Relaxed point defects in Pd7B3 (P63mc)

Each is one defect in a periodic cell, named by the atoms that it adds and removes. Nearby atoms may have rearranged, and its site needn't be the most stable one. Unless it was free, the lattice is the bulk crystal's, which may come from another functional.

One interstitial F atom (B24FPd56), relaxed in r2SCAN with the lattice free:
81
Lattice="-3.8856 6.6251 4.9209 3.7947 -6.6776 4.9209 11.5196 6.6509 -0.1386" pbc="T T T"
Pd 5.175 2.974 0.145
Pd 7.577 4.362 0.07
B 2.115 1.208 1.185
B 11.566 4.116 1.339
B 9.359 7.938 1.339
B 5.44 1.198 1.358
B 3.769 4.092 1.358
Pd 9.947 5.73 1.418
Pd 3.776 2.167 2.425
Pd 11.407 2.25 2.384
Pd 7.663 8.733 2.384
Pd 2.353 -2.851 2.482
Pd 3.947 -0.623 2.546
Pd -1.281 3.443 2.482
Pd 1.445 3.709 2.546
Pd 8.931 3.454 2.607
Pd 6.182 3.556 2.604
Pd 7.468 5.988 2.607
Pd 1.416 0.805 3.13
Pd 9.055 0.723 3.291
Pd 6.24 0.789 3.279
Pd 3.815 4.99 3.279
Pd 5.165 7.46 3.291
Pd 11.547 4.917 3.392
Pd 10.043 7.522 3.392
B 9.331 5.374 3.455
B 3.67 -4.166 3.743
B 2.267 -1.152 3.715
B 0.147 2.52 3.715
B -1.762 5.241 3.743
B 5.513 -1.381 3.778
B 1.572 5.446 3.778
B 9.89 -1.254 3.864
B 7.553 2.453 3.854
B 5.912 5.294 3.854
B 3.87 9.172 3.864
Pd 3.78 -2.272 4.847
Pd 12.929 2.785 4.809
Pd -0.066 4.389 4.847
Pd 8.888 9.784 4.809
Pd 7.621 4.387 4.889
Pd 6.204 -3.684 5.011
Pd 11.395 0.474 5.038
Pd 3.84 0.602 5.015
Pd 10.079 2.89 5.001
Pd 2.453 3.005 5.015
Pd -0.077 7.195 5.011
Pd 7.554 7.264 5.001
Pd 6.12 9.612 5.038
Pd 5.221 3.001 5.098
Pd 1.509 -0.762 5.618
Pd 0.106 1.668 5.618
B 11.596 4.219 5.563
Pd 9.971 5.744 5.568
B 9.463 7.913 5.563
Pd 3.752 -5.111 5.656
Pd 6.18 -0.878 5.711
Pd 8.984 -0.906 5.739
Pd 7.615 1.561 5.739
Pd -2.539 5.785 5.656
Pd 2.341 5.771 5.711
Pd 5.171 5.795 5.739
Pd 3.719 8.213 5.739
B 5.464 1.209 6.252
B 9.792 1.163 6.29
B 2.196 1.255 6.311
B 3.791 4.108 6.252
B 5.915 7.879 6.29
Pd 3.782 2.17 7.381
Pd 8.968 3.505 7.413
Pd 7.531 5.994 7.413
Pd 3.67 -0.665 7.471
Pd 1.27 3.491 7.471
Pd 6.216 3.576 7.584
Pd 11.649 4.77 7.566
Pd 9.967 7.684 7.566
B 9.5 5.472 7.78
Pd 1.285 0.729 8.166
Pd 6.144 0.748 8.181
Pd 3.731 4.927 8.181
F 9.964 5.739 9.063
